Relaxed surfaces of LaMnTi2O6 (P42/nmc)

Miller indices refer to the conventional cell with roughly a = 7.7 Å, c = 7.7 Å. A slab's termination, or an adsorbate's site, needn't be the most stable one. Unless it was free, the lattice is the bulk crystal's, which may come from another functional.

A (001) slab (8 La, 8 Mn, 48 O and 16 Ti atoms, net moment 5.7 μB), relaxed in r2SCAN with the first 29 atoms held:
80
Lattice="7.6438 0 0 0 7.6438 0 0 0 29.9948" pbc="T T F"
La 5.733 5.733 12.09
O 5.733 0.34 13.34
O 5.733 3.482 13.34
O 0.414 1.911 13.617
O 3.408 1.911 13.617
Ti 0 0 13.856
Ti 3.822 0 13.856
Ti 0 3.822 13.856
Ti 3.822 3.822 13.856
O 4.236 5.733 14.096
O 7.23 5.733 14.096
O 1.911 4.162 14.372
O 1.911 7.304 14.372
La 1.911 1.911 15.622
O 4.223 0.401 15.807
O 7.243 0.401 15.807
Mn 5.733 1.911 15.807
O 4.223 3.421 15.807
O 7.243 3.421 15.807
Mn 1.911 5.733 15.807
La 5.733 5.733 15.991
O 0.34 5.733 17.241
O 3.482 5.733 17.241
O 1.911 0.414 17.518
O 1.911 3.408 17.518
Ti 0 0 17.757
Ti 3.822 0 17.757
Ti 0 3.822 17.757
Ti 3.822 3.822 17.757
La 1.911 1.911 7.853
O 4.187 0.49 8.098
O 7.278 0.49 8.098
O 4.187 3.332 8.098
O 7.278 3.332 8.098
Mn 5.733 1.911 8.156
La 5.733 5.733 8.208
Mn 1.911 5.733 8.251
O 0.26 5.733 9.413
O 3.562 5.733 9.413
O 1.911 0.454 9.619
O 1.911 3.367 9.619
Ti 3.85 0.041 9.919
Ti 7.616 0.041 9.919
Ti 3.85 3.781 9.919
Ti 7.616 3.781 9.919
O 5.733 4.285 10.156
O 5.733 7.18 10.156
O 4.186 1.911 10.548
O 7.279 1.911 10.548
La 1.911 1.911 11.73
O 0.414 4.219 11.893
O 3.408 4.219 11.893
O 0.414 7.247 11.893
O 3.408 7.247 11.893
Mn 5.733 1.911 11.964
Mn 1.911 5.733 12.039
O 5.733 4.245 17.987
O 5.733 7.22 17.987
O 4.152 1.911 18.296
O 7.313 1.911 18.296
La 1.911 1.911 19.629
O 0.374 4.22 19.688
O 3.447 4.22 19.688
O 0.374 7.245 19.688
O 3.447 7.245 19.688
Mn 5.733 1.911 19.922
La 5.733 5.733 19.941
Mn 1.911 5.733 20.181
O 5.733 0.216 21.205
O 5.733 3.606 21.205
O 0.167 1.911 21.38
O 3.655 1.911 21.38
Ti 0.055 3.857 21.522
Ti 3.767 3.857 21.522
Ti 0.055 7.608 21.522
Ti 3.767 7.608 21.522
O 1.911 4.006 21.852
O 4.104 5.733 21.856
O 7.362 5.733 21.856
O 1.911 7.459 21.852

A (100) slab (8 La, 8 Mn, 48 O and 16 Ti atoms, net moment 7.9 μB), relaxed in r2SCAN with the first 29 atoms held:
80
Lattice="7.6438 0 0 0 7.8025 0 0 0 29.4308" pbc="T T F"
O 5.733 4.141 13.139
O 1.911 0.516 13.213
O 0.401 5.852 13.152
O 3.421 5.852 13.152
Ti 0 0 13.553
Ti 3.822 0 13.553
Ti 0 3.901 13.553
Ti 3.822 3.901 13.553
O 5.733 7.286 13.893
O 4.223 1.951 13.953
O 7.243 1.951 13.953
O 1.911 3.662 13.967
La 1.911 1.766 15.464
Mn 5.733 1.951 15.464
O 4.162 4.417 15.464
O 7.304 4.417 15.464
La 1.911 5.668 15.464
Mn 5.733 5.852 15.464
O 0.414 7.563 15.464
O 3.408 7.563 15.464
O 4.223 1.951 16.974
O 7.243 1.951 16.974
O 1.911 3.662 16.961
O 5.733 7.286 17.035
Ti 0 0 17.375
Ti 3.822 0 17.375
Ti 0 3.901 17.375
Ti 3.822 3.901 17.375
O 1.911 0.516 17.715
Mn 5.733 1.369 7.947
La 1.911 1.641 7.866
O 4.027 4.506 7.858
O 7.438 4.506 7.858
La 1.911 5.712 7.924
O 0.511 7.626 7.874
O 3.311 7.626 7.874
Mn 5.733 5.513 8.139
O 4.222 1.938 9.311
O 7.244 1.938 9.311
O 1.911 3.578 9.255
O 5.733 7.308 9.289
Ti 0.005 3.854 9.641
Ti 3.817 3.854 9.641
Ti 0.05 7.762 9.75
Ti 3.772 7.762 9.75
O 1.911 0.621 10.098
O 5.733 4.196 10.062
O 0.455 5.854 10.136
O 3.367 5.854 10.136
O 4.264 0.236 11.631
O 7.201 0.236 11.631
La 5.733 2.151 11.632
O 0.338 3.42 11.627
O 3.484 3.42 11.627
Mn 1.911 1.993 11.693
Mn 1.911 5.669 11.674
La 5.733 6.032 11.664
O 5.733 4.127 17.83
O 0.408 5.862 17.782
O 3.413 5.862 17.782
O 4.206 0.242 19.286
O 7.259 0.242 19.286
O 0.388 3.364 19.278
O 3.434 3.364 19.278
Mn 1.911 1.818 19.41
La 5.733 2.14 19.353
La 5.733 5.979 19.406
Mn 1.911 6.115 19.444
O 1.911 0.169 20.806
O 0.233 5.761 20.774
O 3.588 5.761 20.774
O 5.733 4.024 20.873
Ti 3.877 0.129 21.13
Ti 7.589 0.129 21.13
Ti 0.162 3.873 21.059
Ti 3.659 3.873 21.059
O 4.061 1.913 21.414
O 7.405 1.913 21.414
O 5.733 7.471 21.446
O 1.911 3.699 21.647

A (101) slab (8 La, 8 Mn, 48 O and 16 Ti atoms, net moment 8 μB), relaxed in r2SCAN with the first 32 atoms held:
80
Lattice="7.6438 0 0 0 10.9228 0 0 0 26.1066" pbc="T T F"
O 1.911 5.804 11.165
La 1.911 8.285 11.5
O 5.733 10.541 11.511
Ti 0 0.224 11.629
Ti 3.822 0.224 11.629
Mn 1.911 2.955 11.629
Ti 0 5.686 11.629
Ti 3.822 5.686 11.629
Mn 5.733 8.416 11.629
O 1.911 0.831 11.747
La 5.733 3.087 11.758
O 5.733 5.567 12.093
O 0.34 3.98 12.633
O 3.482 3.98 12.633
O 0.414 9.639 12.826
O 3.408 9.639 12.826
O 4.223 1.337 13.28
O 7.243 1.337 13.28
O 0.401 6.799 13.28
O 3.421 6.799 13.28
O 5.733 8.342 13.755
La 1.911 0.149 14.23
O 5.733 3.472 14.231
Mn 5.733 0.281 14.359
Ti 0 3.011 14.359
Ti 3.822 3.011 14.359
Mn 1.911 5.742 14.359
Ti 0 8.473 14.359
Ti 3.822 8.473 14.359
O 1.911 2.55 14.487
La 5.733 5.874 14.488
O 1.911 8.603 14.963
O 0.273 1.202 8.019
O 3.549 1.202 8.019
O 4.105 6.574 8.12
O 7.361 6.574 8.12
O 5.733 3.043 8.451
O 5.733 8.888 8.624
Mn 5.733 5.345 8.776
La 1.911 5.463 8.77
Ti 3.831 2.763 8.887
Ti 7.635 2.763 8.887
Mn 1.911 0.267 8.95
La 5.733 0.279 8.972
O 1.911 7.956 8.986
Ti 3.936 8.134 8.979
Ti 7.53 8.134 8.979
O 1.911 3.067 9.495
O 4.167 4.622 10.046
O 7.298 4.622 10.046
O 0.379 10.049 9.978
O 3.442 10.049 9.978
O 4.246 1.754 10.507
O 7.22 1.754 10.507
O 4.164 7.446 10.71
O 7.302 7.446 10.71
O 4.169 10.23 15.308
O 7.296 10.23 15.308
O 0.388 4.711 15.366
O 3.434 4.711 15.366
O 4.242 7.396 15.897
O 7.224 7.396 15.897
O 4.171 2.022 16.12
O 7.295 2.022 16.12
O 1.911 0.603 16.834
O 5.733 5.42 16.925
Ti 3.896 0.113 16.951
Ti 7.57 0.113 16.951
La 1.911 3 16.976
Mn 5.733 3.256 17.101
Ti 0.075 5.613 17.13
Ti 3.747 5.613 17.13
Mn 1.911 8.381 17.146
O 1.911 6.279 17.311
O 5.733 0.057 17.5
La 5.733 8.392 17.482
O 0.294 9.468 17.81
O 3.528 9.468 17.81
O 0.063 4.065 18.055
O 3.759 4.065 18.055

A (110) slab (8 La, 8 Mn, 48 O and 16 Ti atoms, net moment 8 μB), relaxed in r2SCAN with the first 32 atoms held:
80
Lattice="7.8025 0 0 0 10.81 0 0 0 25.9168" pbc="T T F"
Ti 0 0 11.581
Ti 3.901 0 11.581
O 5.852 0.567 11.581
Mn 1.951 2.702 11.581
Mn 5.852 2.702 11.581
O 5.852 4.838 11.581
Ti 0 5.405 11.581
Ti 3.901 5.405 11.581
O 1.951 5.972 11.581
Mn 1.951 8.107 11.581
Mn 5.852 8.107 11.581
O 1.951 10.243 11.581
O 3.385 1.592 12.692
O 0.516 3.813 12.692
O 4.417 6.997 12.692
O 7.286 9.218 12.692
O 0.24 1.058 13.225
O 3.662 4.347 13.225
O 7.563 6.463 13.225
O 4.141 9.752 13.225
O 5.852 2.702 13.717
O 1.951 8.107 13.717
La 2.135 0 14.283
La 6.036 0 14.283
Ti 0 2.702 14.283
Ti 3.901 2.702 14.283
La 1.766 5.405 14.283
La 5.668 5.405 14.283
Ti 0 8.107 14.283
Ti 3.901 8.107 14.283
O 1.951 2.702 14.85
O 5.852 8.107 14.85
O 7.604 1.044 7.905
O 4.1 4.361 7.905
O 0.198 6.449 7.905
O 3.703 9.766 7.905
O 1.951 2.702 8.378
O 5.852 8.107 8.378
La 5.668 0.102 8.85
Ti 0.118 2.559 8.919
Ti 3.784 2.846 8.919
La 6.036 5.303 8.85
La 2.135 5.507 8.85
Ti 7.685 7.964 8.919
Ti 4.019 8.251 8.919
La 1.766 10.708 8.85
O 5.852 2.702 9.384
O 1.951 8.107 9.384
O 3.612 1.034 9.914
O 0.289 4.371 9.914
O 4.19 6.439 9.914
O 7.514 9.776 9.914
O 0.511 1.606 10.559
O 3.39 3.799 10.559
O 7.291 7.011 10.559
O 4.412 9.204 10.559
O 4.115 1.021 15.308
O 7.589 4.384 15.308
O 3.688 6.426 15.308
O 0.214 9.789 15.308
O 7.237 1.592 15.886
O 4.466 3.813 15.886
O 0.565 6.997 15.886
O 3.336 9.218 15.886
Mn 1.951 2.702 16.944
Mn 5.852 8.107 16.944
Ti 3.995 0.204 16.986
O 1.859 0.617 16.993
Mn 5.852 2.702 17.036
O 2.042 4.788 16.993
Ti 7.709 5.201 16.986
Ti 3.808 5.609 16.986
O 5.943 6.022 16.993
Mn 1.951 8.107 17.036
O 5.761 10.193 16.993
Ti 0.093 10.606 16.986
O 4.295 1.69 17.877
O 7.409 3.715 17.877
O 3.508 7.095 17.877
O 0.393 9.12 17.877

A (201) slab (12 La, 12 Mn, 72 O and 24 Ti atoms, net moment 7.9 μB), relaxed in r2SCAN with the first 46 atoms held:
120
Lattice="7.6438 0 0 0 17.3765 0 0 0 26.242" pbc="T T F"
O 5.733 13.401 11.103
O 4.162 10.133 11.252
O 7.304 10.133 11.252
O 4.223 7.254 11.523
O 7.243 7.254 11.523
O 1.911 5.64 11.557
La 1.911 11.256 11.802
Mn 1.911 2.733 11.883
Mn 5.733 11.422 11.883
La 5.733 2.899 11.964
O 4.223 15.59 12.243
O 7.243 15.59 12.243
O 1.911 8.796 12.264
O 5.733 0.538 12.475
O 0.414 12.958 12.636
O 3.408 12.958 12.636
Ti 0 0.141 12.741
Ti 3.822 0.141 12.741
Ti 0 8.829 12.741
Ti 3.822 8.829 12.741
O 4.236 4.7 12.847
O 7.23 4.7 12.847
O 1.911 17.12 13.008
O 0.401 2.069 13.24
O 3.421 2.069 13.24
O 5.733 8.862 13.219
La 1.911 14.76 13.518
Mn 1.911 6.237 13.599
Mn 5.733 14.925 13.599
La 5.733 6.403 13.681
O 5.733 12.019 13.925
O 0.401 10.405 13.959
O 3.421 10.405 13.959
O 0.34 7.525 14.23
O 3.482 7.525 14.23
O 1.911 4.258 14.379
O 5.733 3.032 14.536
Ti 0 3.645 14.457
Ti 3.822 3.645 14.457
Ti 0 12.333 14.457
Ti 3.822 12.333 14.457
O 4.162 17.14 14.685
O 7.304 17.14 14.685
O 1.911 12.647 14.99
O 4.223 14.261 14.956
O 7.243 14.261 14.956
O 4.075 3.206 7.96
O 7.39 3.206 7.96
La 1.911 4.288 8.131
Mn 1.911 12.088 8.477
Mn 5.733 4.081 8.611
La 5.733 13.33 8.61
O 1.911 1.92 8.831
O 5.733 11.009 8.887
O 4.12 8.587 8.966
O 7.346 8.587 8.966
O 0.52 5.796 9.233
O 3.302 5.796 9.233
Ti 3.977 10.329 9.331
Ti 7.488 10.329 9.331
Ti 0.08 2.019 9.372
Ti 3.742 2.019 9.372
O 4.319 14.988 9.422
O 7.146 14.988 9.422
O 1.911 10.188 9.526
O 5.733 1.747 9.635
La 1.911 7.741 9.895
O 0.395 12.45 9.907
O 3.427 12.45 9.907
Mn 5.733 7.775 10.014
O 5.733 5.033 10.446
La 5.733 16.656 10.352
O 0.353 3.352 10.64
O 3.469 3.352 10.64
Mn 1.911 16.653 10.606
O 0.303 0.486 10.668
O 3.518 0.486 10.668
Ti 0.037 13.988 10.949
Ti 3.785 13.988 10.949
Ti 0.029 5.399 10.991
Ti 3.793 5.399 10.991
O 1.911 14.662 10.976
La 1.911 0.81 15.28
Mn 1.911 9.805 15.327
La 5.733 9.885 15.407
Mn 5.733 0.868 15.464
O 4.199 5.244 15.702
O 7.267 5.244 15.702
O 1.911 15.784 15.715
O 0.432 2.569 16.014
O 3.39 2.569 16.014
O 5.733 7.49 16.007
Ti 0.069 7.15 16.063
Ti 3.753 7.15 16.063
O 4.203 11.726 16.269
O 7.262 11.726 16.269
Ti 0.018 15.881 16.409
Ti 3.804 15.881 16.409
O 1.911 6.731 16.617
O 5.733 15.843 16.63
O 0.277 9.055 16.652
O 3.545 9.055 16.652
Mn 1.911 13.345 17.048
La 5.733 13.525 17.039
Mn 5.733 4.217 17.1
La 1.911 4.378 17.116
O 0.316 0.097 17.254
O 3.506 0.097 17.254
O 5.733 1.796 17.371
O 0.263 14.435 17.547
O 3.559 14.435 17.547
Ti 0.024 1.997 17.745
Ti 3.798 1.997 17.745
Ti 0.043 10.594 17.765
Ti 3.779 10.594 17.765
O 1.911 11.199 17.965
O 5.733 10.572 18.147
O 1.911 2.131 18.195
O 4.058 3.781 18.208
O 7.408 3.781 18.208

A (102) slab (12 La, 12 Mn, 72 O and 24 Ti atoms, net moment 9.8 μB), relaxed in r2SCAN with the first 45 atoms held:
120
Lattice="7.6438 0 0 0 17.1636 0 0 0 26.5376" pbc="T T F"
O 0.401 9.255 11.295
O 3.421 9.255 11.295
O 1.911 14.44 11.418
O 0.414 12.091 11.768
O 3.408 12.091 11.768
Mn 1.911 7.909 11.981
Mn 1.911 16.491 11.981
La 5.733 7.993 12.146
La 5.733 16.575 12.146
O 5.733 10.566 12.236
O 1.911 2.176 12.448
O 4.162 3.853 12.441
O 7.304 3.853 12.441
O 0.401 6.564 12.668
O 3.421 6.564 12.668
Ti 0 1.916 12.85
Ti 3.822 1.916 12.85
Ti 0 10.498 12.85
Ti 3.822 10.498 12.85
O 4.223 14.432 13.032
O 7.243 14.432 13.032
O 5.733 1.656 13.252
O 0.34 17.143 13.259
O 3.482 17.143 13.259
O 1.911 10.43 13.464
La 1.911 4.421 13.555
La 1.911 13.003 13.555
Mn 5.733 4.505 13.719
Mn 5.733 13.087 13.719
O 4.236 8.905 13.932
O 7.23 8.905 13.932
O 5.733 6.557 14.282
O 4.223 11.742 14.405
O 7.243 11.742 14.405
Ti 0 7.094 14.588
Ti 3.822 7.094 14.588
O 1.911 15.198 14.562
Ti 0 15.676 14.588
Ti 3.822 15.676 14.588
O 5.733 16.154 14.613
O 0.401 2.446 14.77
O 3.421 2.446 14.77
O 1.911 7.631 14.893
O 0.414 5.283 15.243
O 3.408 5.283 15.243
O 0.235 15.985 7.975
O 3.587 15.985 7.975
Mn 1.911 6.77 8.539
Mn 1.911 14.925 8.603
La 5.733 14.851 8.641
La 5.733 5.893 8.818
O 5.733 0.282 8.949
O 1.911 8.906 8.946
O 4.152 10.61 9.115
O 7.313 10.61 9.115
Ti 3.847 0.045 9.296
Ti 7.619 0.045 9.296
O 0.493 13.487 9.286
O 3.328 13.487 9.286
O 5.733 8.307 9.483
Ti 0.006 8.885 9.513
Ti 3.816 8.885 9.513
O 4.27 4.092 9.659
O 7.195 4.092 9.659
O 0.269 6.787 9.743
O 3.553 6.787 9.743
La 1.911 11.531 9.751
O 1.911 0.065 9.988
La 1.911 2.567 10.078
Mn 5.733 11.359 10.215
Mn 5.733 2.687 10.279
O 4.265 15.72 10.518
O 7.201 15.72 10.518
O 5.733 13.4 10.655
O 4.156 1.454 10.95
O 7.31 1.454 10.95
O 1.911 4.797 11.055
Ti 0.019 5.26 11.1
Ti 3.802 5.26 11.1
Ti 0.024 13.896 11.061
Ti 3.798 13.896 11.061
O 5.733 5.836 11.151
Mn 1.911 9.682 15.443
La 5.733 1.308 15.645
Mn 1.911 1.363 15.653
La 5.733 9.738 15.665
O 5.733 3.81 15.777
O 4.161 14.181 15.891
O 7.305 14.181 15.891
O 0.414 16.94 16.082
O 3.408 16.94 16.082
Ti 3.91 12.267 16.193
Ti 7.556 12.267 16.193
O 1.911 12.611 16.216
O 4.22 7.624 16.483
O 7.246 7.624 16.483
Ti 0.001 3.696 16.571
Ti 3.821 3.696 16.571
O 1.911 3.662 16.753
O 0.32 10.37 16.751
O 3.502 10.37 16.751
O 5.733 12.025 16.756
Mn 5.733 6.018 17.004
La 1.911 6.126 17.088
La 1.911 14.94 17.121
O 4.097 2.058 17.399
O 7.368 2.058 17.399
Mn 5.733 15.056 17.379
O 5.733 0.014 17.695
O 4.074 5.054 17.747
O 7.392 5.054 17.747
Ti 0.052 0.158 17.894
Ti 3.77 0.158 17.894
Ti 0.02 8.876 17.905
Ti 3.802 8.876 17.905
O 1.911 8.362 18.25
O 5.733 9.111 18.196
O 1.911 0.282 18.265
O 3.882 15.513 18.335
O 7.584 15.513 18.335

A (210) slab (12 La, 12 Mn, 72 O and 24 Ti atoms, net moment 9.6 μB), relaxed in r2SCAN with the first 44 atoms held:
120
Lattice="7.8025 0 0 0 17.0921 0 0 0 25.8952" pbc="T T F"
La 1.766 2.564 11.238
La 5.668 2.564 11.238
Mn 1.951 11.11 11.238
Mn 5.852 11.11 11.238
O 7.286 15.535 11.542
O 1.951 5.307 11.555
O 4.141 7.022 11.609
O 7.563 1.225 11.908
O 3.385 9.705 11.941
O 5.852 13.136 11.914
Ti 0 5.128 12.093
Ti 3.901 5.128 12.093
Ti 0 13.674 12.093
Ti 3.901 13.674 12.093
O 4.417 0.551 12.245
O 0.24 9.03 12.278
O 1.951 14.211 12.272
O 3.662 3.233 12.577
O 5.852 4.948 12.631
O 0.516 11.812 12.644
La 2.135 7.691 12.948
La 6.036 7.691 12.948
Mn 1.951 16.237 12.948
Mn 5.852 16.237 12.948
O 0.516 3.57 13.252
O 5.852 10.434 13.265
O 3.662 12.15 13.318
O 1.951 1.172 13.623
O 0.24 6.353 13.617
O 4.417 14.832 13.65
Ti 0 1.709 13.802
Ti 3.901 1.709 13.802
Ti 0 10.255 13.802
Ti 3.901 10.255 13.802
O 5.852 2.247 13.981
O 3.385 5.678 13.954
O 7.563 14.158 13.987
O 4.141 8.361 14.286
O 1.951 10.076 14.34
O 7.286 16.94 14.353
Mn 1.951 4.273 14.657
Mn 5.852 4.273 14.657
La 1.766 12.819 14.657
La 5.668 12.819 14.657
O 6.847 11.265 7.673
La 5.792 9.185 7.794
Mn 1.563 0.441 7.889
O 1.912 12.461 8.049
O 4.644 13.256 8.26
O 7.613 5.305 8.392
O 5.864 3.152 8.535
O 7.527 8.1 8.558
Ti 7.64 3.528 8.72
Ti 0.322 11.779 8.748
O 3.22 16.5 8.664
Ti 3.891 3.514 8.827
O 3.919 10.168 8.819
Ti 3.566 11.962 8.752
O 0.296 15.991 8.813
O 2.087 4.004 8.879
O 4.598 7.447 8.873
O 0.504 1.62 9.27
Mn 5.983 6.048 9.412
La 6.014 14.783 9.381
Mn 1.521 5.928 9.517
La 2.065 14.678 9.584
O 3.694 1.912 9.852
O 0.685 10.412 9.873
O 7.797 13.184 9.946
O 5.836 0.131 9.969
O 4.509 4.667 10.246
O 1.94 7.913 10.239
Ti 3.903 0.032 10.297
Ti 0.126 8.502 10.272
Ti 3.91 8.477 10.274
Ti 7.743 0.085 10.358
O 5.916 9.293 10.45
O 3.306 12.454 10.525
O 7.587 3.859 10.588
O 4.142 15.145 10.801
O 7.317 6.699 10.932
O 1.938 16.94 10.972
O 4.19 0.241 14.971
O 7.359 8.701 14.985
O 1.985 15.537 15.05
O 5.807 6.278 15.226
O 7.597 11.48 15.29
O 3.349 2.935 15.365
Ti 7.685 6.874 15.502
O 4.345 10.842 15.581
Ti 0.066 15.347 15.556
Ti 3.915 15.376 15.616
Ti 4.002 6.996 15.698
O 1.934 7.459 15.905
O 0.298 2.179 15.983
O 0.585 5.011 15.982
O 5.895 15.175 15.974
O 3.684 13.521 16.083
Mn 1.583 9.484 16.312
La 6.001 0.585 16.456
La 2.185 0.706 16.56
O 0.254 13.743 16.68
O 5.82 3.439 16.786
Ti 3.97 3.583 16.975
Ti 7.682 3.667 16.992
O 3.422 5.344 17.008
O 4.471 8.038 17.048
O 2.028 11.474 17.006
Ti 3.887 11.876 17.046
O 0.184 16.625 16.97
Mn 6.261 8.822 17.103
Ti 7.731 11.796 17.143
O 3.829 16.271 17.195
O 7.439 7.146 17.384
O 5.823 12.321 17.385
O 7.73 10.007 17.609
Mn 6.29 14.321 17.874
O 3.402 2.277 17.967
La 1.559 6.247 18.051
O 0.65 4.142 18.499

A (211) slab (16 La, 16 Mn, 96 O and 32 Ti atoms, net moment 13.8 μB), relaxed in r2SCAN with the first 76 atoms held:
160
Lattice="10.9228 0 0 -0.2244 13.3298 0 0 0 29.9233" pbc="T T F"
O 9.954 2.774 12.202
O 1.674 3.729 12.438
O 1.562 10.394 12.438
O 9.644 10.03 12.709
O 10.68 12.639 12.71
O 4.381 9.829 12.759
La 8.06 5.585 12.982
O 5.81 12.249 12.983
Ti 2.787 2.147 13.056
Ti 8.248 2.147 13.056
O 10.462 5.374 13.13
Mn 2.731 5.479 13.056
Ti 2.675 8.811 13.056
Ti 8.136 8.811 13.056
La 8.212 12.038 13.13
Mn 2.618 12.144 13.056
O 5.592 4.984 13.403
O 6.627 7.593 13.404
O 0.969 7.794 13.354
O 3.9 0.564 13.675
O 3.788 7.229 13.675
O 6.542 1.519 13.91
O 1.278 1.403 14.082
O 9.361 1.024 14.331
O 9.249 7.688 14.331
O 8.367 3.622 14.356
La 10.847 3.348 14.548
Mn 5.517 3.242 14.622
Ti 0 6.575 14.622
Ti 5.461 6.575 14.622
Mn 5.405 9.907 14.622
O 7.529 10.004 14.554
Ti -0.112 13.24 14.622
Ti 5.349 13.24 14.622
O 3.393 3.145 14.69
La 0.076 9.802 14.696
O 1.674 5.461 14.912
O 2.556 9.528 14.888
O 1.562 12.126 14.912
O 9.644 11.747 15.162
O 4.381 11.631 15.333
O 7.135 5.921 15.569
O 7.023 12.586 15.569
O 4.295 5.557 15.84
O 5.331 8.165 15.841
O 9.954 5.356 15.89
La 2.711 1.111 16.113
O 0.461 7.776 16.114
Mn 8.304 1.006 16.187
Ti 2.787 4.338 16.187
Ti 8.248 4.338 16.187
Mn 8.192 7.671 16.187
Ti 2.675 11.003 16.187
Ti 8.136 11.003 16.187
O 5.113 0.901 16.261
La 2.862 7.565 16.261
O 0.243 0.511 16.534
O 1.278 3.12 16.535
O 6.542 3.321 16.485
O 9.361 2.756 16.806
O 9.249 9.421 16.806
O 0.969 10.376 17.042
O 6.627 10.26 17.213
O 3.9 3.215 17.463
O 3.788 9.88 17.463
O 2.793 12.479 17.487
O 2.18 5.531 17.685
La 5.274 12.205 17.679
Ti 0.112 2.102 17.753
Ti 5.574 2.102 17.753
La 5.649 5.328 17.827
Mn 0.056 5.434 17.753
Ti 0 8.766 17.753
Ti 5.461 8.766 17.753
O 8.742 12.002 17.821
Mn -0.056 12.099 17.753
O 10.62 3.089 7.289
O 0.833 10.116 7.863
La -0.002 5.189 8.286
La 10.473 11.983 8.319
O 9.188 9.982 8.352
O 1.603 0.83 8.479
O 9.655 7.157 8.501
Ti 0.182 1.985 8.583
Ti 10.593 8.842 8.609
O 2.372 5.15 8.682
O 1.56 7.723 8.754
O 9.942 0.848 9.427
O 7.214 1.566 9.497
O 7.107 8.15 9.545
O 4.027 1.194 9.628
La 2.47 9.924 9.723
O 0.582 3.297 9.8
Mn 7.77 10.116 9.834
Ti 8.135 0.038 9.909
Ti 2.336 6.557 9.91
Ti 8.248 6.805 9.89
La 2.993 3.271 9.962
Mn 7.824 3.36 9.964
O 4.772 9.906 10.037
O 1.117 11.916 10.033
Ti 2.646 0.088 10.098
O 9.171 4.877 10.078
O 6.531 12.157 10.268
O 0.039 9.303 10.369
O 9.266 11.697 10.487
O 0.799 6.001 10.746
O 6.68 5.831 10.906
O 3.871 5.478 10.996
O 2.863 8.026 11.12
O 3.603 12.265 11.129
La 5.363 7.913 11.289
La 5.634 0.957 11.413
O 1.951 1.169 11.373
Ti 5.317 11.038 11.433
Mn 10.693 0.965 11.529
Ti -0.045 4.306 11.481
Ti 5.477 4.505 11.547
Ti -0.115 11.034 11.501
O 8.808 7.504 11.617
Mn -0.105 7.691 11.644
O 8.327 0.654 11.761
O 7.007 9.9 11.799
O 4.33 2.921 11.948
O 7.139 3.296 11.882
O 7.229 0.918 17.94
O 7.065 7.555 17.977
O 8.087 4.976 18.101
O 4.314 7.241 18.275
O 9.913 7.103 18.429
O 1.878 1.487 18.655
O 1.773 8.139 18.705
Mn 2.334 3.538 18.943
O 0.099 3.702 18.896
O 9.822 1.127 18.957
O 4.668 0.849 19.065
Mn 2.234 10.203 19.118
Ti 8.261 0.09 19.236
O 6.029 3.346 19.246
O 10.48 9.759 19.185
La 8.18 9.889 19.212
Ti 2.547 13.191 19.199
Ti 8.314 6.668 19.287
O 1.142 12.113 19.437
La 8.641 3.186 19.504
Ti 2.964 6.822 19.477
O 5.682 9.43 19.598
O 3.702 11.569 19.799
O 6.92 11.893 19.797
O 3.528 4.86 19.942
O 6.284 5.728 20.374
O 7.701 1.234 20.543
O 7.912 7.892 20.565
Ti 5.187 4.242 20.657
Mn 5.789 7.735 20.728
Ti 5.292 11.34 20.774
O 3.755 7.503 20.85
Mn 5.705 1.134 21.086
O 5.284 2.969 21.834
O 5.231 12.682 21.88
